Relaxed surfaces of MnSnCu4 (F-43m)

Miller indices refer to the conventional cell with roughly a = 6.9 Å. A slab's termination, or an adsorbate's site, needn't be the most stable one. Unless it was free, the lattice is the bulk crystal's, which may come from another functional.

A (111) slab (16 Cu, 4 Mn and 4 Sn atoms, net moment 0.1 μB), relaxed in r2SCAN with the first 8 atoms held:
24
Lattice="4.8952 0 0 -2.4476 4.2394 0 0 0 28.7822" pbc="T T F"
Cu 0 0 11.652
Mn 0 2.826 12.146
Cu 1.218 0.703 13.642
Cu 3.677 0.703 13.642
Cu 2.448 2.832 13.642
Sn 0 2.826 15.14
Cu 2.448 1.413 15.652
Mn 0 0 16.146
Sn 0 0 7.224
Cu 0 2.826 7.581
Mn 2.448 1.413 8.148
Cu 0 1.423 9.638
Cu -1.215 3.528 9.638
Cu 1.215 3.528 9.638
Sn 2.448 1.413 11.164
Cu 2.448 0.007 17.657
Cu 1.23 2.116 17.657
Cu 3.665 2.116 17.657
Sn 0 0 19.097
Cu 0 2.826 19.666
Mn 2.448 1.413 20.366
Cu 0 1.399 21.611
Cu -1.236 3.54 21.611
Cu 1.236 3.54 21.611

A (111) slab (32 Cu, 8 Mn and 8 Sn atoms, net moment 1.3 μB), relaxed in r2SCAN with the first 22 atoms held:
48
Lattice="4.8952 0 0 0 8.4788 0 0 0 30.2803" pbc="T T F"
Cu 0 0 11.652
Cu 2.448 4.239 11.652
Mn 0 2.826 12.146
Mn 2.448 7.066 12.146
Cu 1.218 0.703 13.642
Cu 3.677 0.703 13.642
Cu 2.448 2.832 13.642
Cu 1.229 4.943 13.642
Cu 3.666 4.943 13.642
Cu 0 7.072 13.642
Sn 0 2.826 15.14
Sn 2.448 7.066 15.14
Cu 2.448 1.413 15.652
Cu 0 5.653 15.652
Mn 0 0 16.146
Mn 2.448 4.239 16.146
Cu 2.448 0.006 17.642
Cu 1.229 2.117 17.642
Cu 3.666 2.117 17.642
Cu 0 4.246 17.642
Cu 1.218 6.356 17.642
Cu 3.677 6.356 17.642
Sn 0 8.435 7.201
Cu 2.448 7.3 7.627
Cu 0 2.581 7.661
Mn 2.448 1.441 8.237
Mn 0 5.68 8.288
Cu 1.225 3.571 9.532
Cu 3.671 3.571 9.532
Cu 2.448 5.656 9.528
Cu 0 1.436 9.729
Cu 1.23 7.757 9.684
Cu 3.665 7.757 9.684
Sn 2.448 1.447 11.177
Sn 0 5.63 11.193
Sn 2.448 4.264 19.097
Sn 0 8.455 19.107
Cu 0 2.836 19.676
Cu 2.448 7.058 19.658
Mn 2.448 1.431 20.051
Mn 0 5.662 20.398
Cu 1.241 3.552 21.636
Cu 3.655 3.552 21.636
Cu 2.448 5.658 21.6
Cu 1.224 7.821 21.615
Cu 3.671 7.821 21.615
Cu 0 1.425 21.713
Sn 2.448 1.465 22.916

A (100) slab (48 Cu, 12 Mn and 12 Sn atoms), relaxed in r2SCAN:
72
Lattice="9.7905 0 0 0 9.7956 0 0 0 24.6671" pbc="T T F"
Mn 4.893 0.007 7.636
Mn 9.788 4.905 7.636
Cu 3.621 2.283 8.137
Cu 6.166 2.283 8.137
Cu 1.268 2.625 8.128
Cu 8.521 2.626 8.133
Cu 1.271 7.18 8.137
Cu 8.516 7.181 8.137
Cu 3.626 7.524 8.133
Cu 6.163 7.522 8.128
Sn 7.553 0.006 8.692
Sn 2.657 4.904 8.692
Sn 7.128 4.895 8.683
Sn 2.232 9.792 8.683
Cu 0.005 1.23 9.677
Cu 4.89 3.669 9.675
Cu 4.9 6.128 9.677
Cu 9.785 8.567 9.675
Cu 4.887 1.247 9.883
Cu 0.011 3.648 9.883
Cu 9.782 6.144 9.883
Cu 4.907 8.546 9.883
Mn 2.446 2.439 10.634
Mn 7.346 2.441 10.63
Mn 2.451 7.339 10.63
Mn 7.341 7.337 10.634
Cu 8.565 0.009 11.437
Cu 3.669 4.907 11.437
Cu 6.124 4.88 11.433
Cu 1.229 9.778 11.433
Cu 6.162 0.011 11.48
Cu 1.266 4.909 11.48
Cu 8.527 4.877 11.479
Cu 3.631 9.775 11.479
Sn 9.773 2.422 12.338
Sn 4.915 2.466 12.337
Sn 4.878 7.319 12.338
Sn 0.02 7.364 12.337
Cu 2.432 1.178 13.19
Cu 7.356 1.216 13.236
Cu 2.465 3.71 13.193
Cu 7.329 3.671 13.231
Cu 2.461 6.114 13.236
Cu 7.328 6.076 13.19
Cu 2.434 8.569 13.231
Cu 7.361 8.608 13.193
Mn 4.9 4.89 14.04
Mn 9.787 4.892 14.023
Mn 0.005 9.787 14.04
Mn 4.892 9.79 14.023
Cu 3.696 2.431 14.79
Cu 1.201 2.451 14.79
Cu 6.096 7.349 14.79
Cu 8.591 7.328 14.79
Cu 6.117 2.441 14.998
Cu 8.571 2.452 14.997
Cu 1.221 7.338 14.998
Cu 3.675 7.35 14.997
Sn 7.347 0.189 15.967
Sn 7.34 4.678 15.986
Sn 2.452 5.087 15.967
Sn 2.445 9.576 15.986
Cu 0.167 1.17 16.533
Cu 4.73 1.168 16.535
Cu 0.17 3.712 16.542
Cu 4.724 3.711 16.54
Cu 5.063 6.068 16.533
Cu 9.625 6.066 16.535
Cu 5.066 8.61 16.542
Cu 9.619 8.609 16.54
Mn 2.448 2.44 17.041
Mn 7.343 7.337 17.041

A (110) slab (40 Cu, 10 Mn and 10 Sn atoms), relaxed in r2SCAN:
60
Lattice="8.4788 0 0 2.8263 8.0002 0 0 0 26.5074" pbc="T T F"
Cu 2.334 1.663 7.404
Cu 7.987 5.663 7.404
Sn 4.334 3.072 8.292
Sn 9.987 7.072 8.292
Cu 8.503 1.51 8.366
Cu 7.096 3.518 8.372
Cu 5.676 5.51 8.366
Cu 4.27 7.518 8.372
Mn 9.826 3.958 8.506
Mn 7 7.958 8.506
Cu 6.304 1.463 9.44
Cu 3.477 5.463 9.44
Cu 2.054 1.456 9.686
Cu 7.707 5.456 9.686
Cu 4.239 1.501 10.787
Cu 2.828 3.502 10.789
Mn 5.594 3.952 10.783
Cu 9.891 5.501 10.787
Cu 8.481 7.502 10.789
Mn 11.246 7.952 10.783
Sn 8.427 2.961 10.88
Sn 5.601 6.961 10.88
Cu 6.34 1.485 11.993
Cu 3.514 5.485 11.993
Cu 2.107 1.492 12.061
Cu 7.759 5.492 12.061
Mn 4.253 0.007 13.254
Cu 8.452 1.464 13.254
Sn 4.223 2.981 13.254
Cu 7.027 3.487 13.254
Mn 1.427 4.007 13.254
Cu 5.626 5.464 13.254
Sn 9.876 6.981 13.254
Cu 4.201 7.487 13.254
Cu 2.107 1.492 14.446
Cu 7.759 5.492 14.446
Cu 6.34 1.485 14.515
Cu 3.514 5.485 14.515
Sn 8.427 2.961 15.627
Sn 5.601 6.961 15.627
Cu 4.239 1.501 15.72
Cu 2.828 3.502 15.718
Mn 5.594 3.952 15.724
Cu 9.891 5.501 15.72
Cu 8.481 7.502 15.718
Mn 11.246 7.952 15.724
Cu 2.054 1.456 16.822
Cu 7.707 5.456 16.822
Cu 6.304 1.463 17.068
Cu 3.477 5.463 17.068
Mn 9.826 3.958 18.001
Mn 7 7.958 18.001
Cu 8.503 1.51 18.141
Cu 7.096 3.518 18.135
Cu 5.676 5.51 18.141
Cu 4.27 7.518 18.135
Sn 4.334 3.072 18.216
Sn 9.987 7.072 18.216
Cu 2.334 1.663 19.103
Cu 7.987 5.663 19.103

A (331) slab (32 Cu, 8 Mn and 8 Sn atoms, net moment 0.2 μB), relaxed in r2SCAN with the first 18 atoms held:
48
Lattice="4.8952 0 0 2.4476 10.6736 0 0 0 27.7731" pbc="T T F"
Mn 4.895 1.129 11.704
Cu 4.895 5.628 11.906
Sn 4.895 10.113 12.097
Cu 2.448 2.254 12.689
Cu 3.677 7.585 12.696
Cu 6.114 7.585 12.696
Mn 2.448 5.063 13.293
Cu 2.448 9.561 13.495
Sn 4.895 3.373 13.686
Cu 1.218 0.845 14.285
Cu 3.677 0.845 14.285
Cu 4.895 6.188 14.278
Mn 4.895 8.996 14.881
Cu 2.448 2.821 15.084
Sn 2.448 7.306 15.274
Cu 1.229 4.778 15.874
Cu 3.666 4.778 15.874
Cu 2.448 10.121 15.867
Cu 4.894 4.253 7.444
Cu 3.654 6.357 7.944
Cu 6.135 6.357 7.943
Mn 2.446 3.985 8.659
Cu 2.447 8.308 8.764
Sn 4.894 2.095 8.904
Cu 3.669 10.364 9.508
Cu 6.121 10.364 9.509
Cu 4.895 5.136 9.591
Mn 4.894 7.963 9.867
Cu 2.447 1.686 10.208
Sn 2.448 6.192 10.633
Cu 1.219 3.618 11.098
Cu 3.675 3.618 11.098
Cu 2.448 8.983 11.082
Mn 4.895 2.34 16.479
Cu 4.896 6.751 16.67
Sn 2.448 0.62 16.791
Cu 3.679 8.698 17.451
Cu 6.112 8.697 17.452
Cu 2.448 3.491 17.581
Mn 2.448 6.212 18.011
Cu 4.895 0.051 18.157
Sn 4.896 4.525 18.494
Cu 1.214 1.97 19.03
Cu 3.681 1.969 19.03
Cu 4.895 7.261 19.106
Mn 4.896 10.097 19.464
Sn 2.448 8.355 19.958
Cu 4.895 0.267 20.449

A (311) slab (24 Cu, 6 Mn and 6 Sn atoms, net moment 0.1 μB), relaxed in r2SCAN with the first 12 atoms held:
36
Lattice="4.8952 0 0 2.4476 8.124 0 0 0 26.0226" pbc="T T F"
Cu 4.895 7.394 11.315
Sn 4.895 2.95 12.1
Cu 2.448 1.474 12.354
Cu 3.666 5.538 12.363
Cu 6.124 5.538 12.363
Mn 4.895 0.002 12.62
Cu 2.448 3.701 13.402
Sn 4.895 7.381 14.187
Cu 2.448 5.905 14.442
Cu 1.218 1.844 14.451
Cu 3.677 1.844 14.451
Mn 4.895 4.433 14.708
Cu 2.448 6.694 7.409
Sn 2.448 2.211 7.93
Cu 4.895 0.83 8.086
Cu 3.649 4.756 8.191
Cu 6.142 4.756 8.191
Mn 4.895 7.372 8.425
Cu 4.895 2.972 9.262
Sn 2.448 6.665 10.11
Cu 4.895 5.191 10.231
Cu 1.229 1.098 10.251
Cu 3.666 1.098 10.251
Mn 2.448 3.667 10.525
Cu 4.895 0.011 15.532
Sn 2.448 3.674 16.201
Cu 4.895 2.248 16.536
Cu 3.681 6.246 16.546
Cu 6.109 6.246 16.546
Mn 2.448 0.743 16.787
Cu 4.895 4.49 17.795
Sn 4.895 0.01 18.407
Cu 1.254 2.539 18.598
Cu 3.642 2.539 18.598
Cu 4.895 6.887 18.57
Mn 2.448 5.098 18.706

A (211) slab (64 Cu, 16 Mn and 16 Sn atoms), relaxed in r2SCAN with the first 36 atoms held:
96
Lattice="4.8952 0 0 0 24.0005 0 0 0 24.8754" pbc="T T F"
Mn 2.448 4.002 10.67
Cu 0 5.498 10.664
Sn 2.448 6.996 10.67
Cu 2.448 11.508 10.67
Mn 2.448 16.003 10.67
Cu 0 17.498 10.664
Sn 2.448 18.996 10.67
Cu 2.448 23.509 10.67
Cu 1.218 9.498 11.379
Cu 3.677 9.498 11.379
Cu 1.218 21.498 11.379
Cu 3.677 21.498 11.379
Mn 0 0.002 12.083
Cu 2.448 1.498 12.077
Sn 0 2.996 12.083
Cu 0 7.508 12.083
Mn 0 12.002 12.083
Cu 2.448 13.498 12.077
Sn 0 14.996 12.083
Cu 0 19.509 12.083
Cu 1.229 5.498 12.793
Cu 3.666 5.498 12.793
Cu 1.229 17.498 12.793
Cu 3.666 17.498 12.793
Cu 2.448 3.508 13.496
Mn 2.448 8.002 13.496
Cu 0 9.498 13.49
Sn 2.448 10.996 13.496
Cu 2.448 15.508 13.496
Mn 2.448 20.003 13.496
Cu 0 21.498 13.49
Sn 2.448 22.996 13.496
Cu 1.218 1.498 14.206
Cu 3.677 1.498 14.206
Cu 1.218 13.498 14.206
Cu 3.677 13.498 14.206
Cu 1.206 9.591 7.307
Cu 3.689 9.591 7.307
Cu 1.206 21.592 7.307
Cu 3.689 21.592 7.307
Cu 0 1.436 7.866
Sn 2.448 2.994 7.867
Cu 2.448 7.519 7.854
Cu 0 13.437 7.866
Sn 2.448 14.994 7.867
Cu 2.448 19.519 7.854
Mn 2.448 0.069 8.03
Mn 2.448 12.069 8.03
Cu 1.249 5.487 8.541
Cu 3.646 5.487 8.541
Cu 1.249 17.487 8.541
Cu 3.646 17.487 8.541
Mn 0 7.855 9.052
Mn 0 19.856 9.052
Cu 0 3.516 9.222
Cu 0 15.516 9.222
Cu 2.448 9.461 9.302
Sn 0 11.036 9.278
Cu 2.448 21.461 9.302
Sn 0 23.037 9.278
Cu 1.228 1.538 9.997
Cu 3.667 1.538 9.997
Cu 1.228 13.538 9.997
Cu 3.667 13.538 9.997
Sn 0 6.97 14.803
Sn 0 18.97 14.803
Mn 0 3.971 14.872
Cu 2.448 5.493 14.942
Cu 0 11.493 14.866
Mn 0 15.971 14.872
Cu 2.448 17.493 14.942
Cu 0 23.493 14.866
Cu 1.232 9.461 15.573
Cu 3.663 9.461 15.573
Cu 1.232 21.462 15.573
Cu 3.663 21.462 15.573
Mn 2.448 0.007 16.273
Mn 2.448 12.007 16.273
Cu 0 1.345 16.416
Sn 2.448 2.974 16.412
Cu 2.448 7.537 16.443
Cu 0 13.346 16.416
Sn 2.448 14.974 16.412
Cu 2.448 19.537 16.443
Cu 1.2 5.564 17.061
Cu 3.695 5.564 17.061
Cu 1.2 17.564 17.061
Cu 3.695 17.564 17.061
Cu 0 3.514 17.404
Cu 0 15.514 17.404
Mn 0 7.955 17.499
Mn 0 19.955 17.499
Cu 2.448 9.733 17.668
Sn 0 10.922 17.661
Cu 2.448 21.733 17.668
Sn 0 22.922 17.661
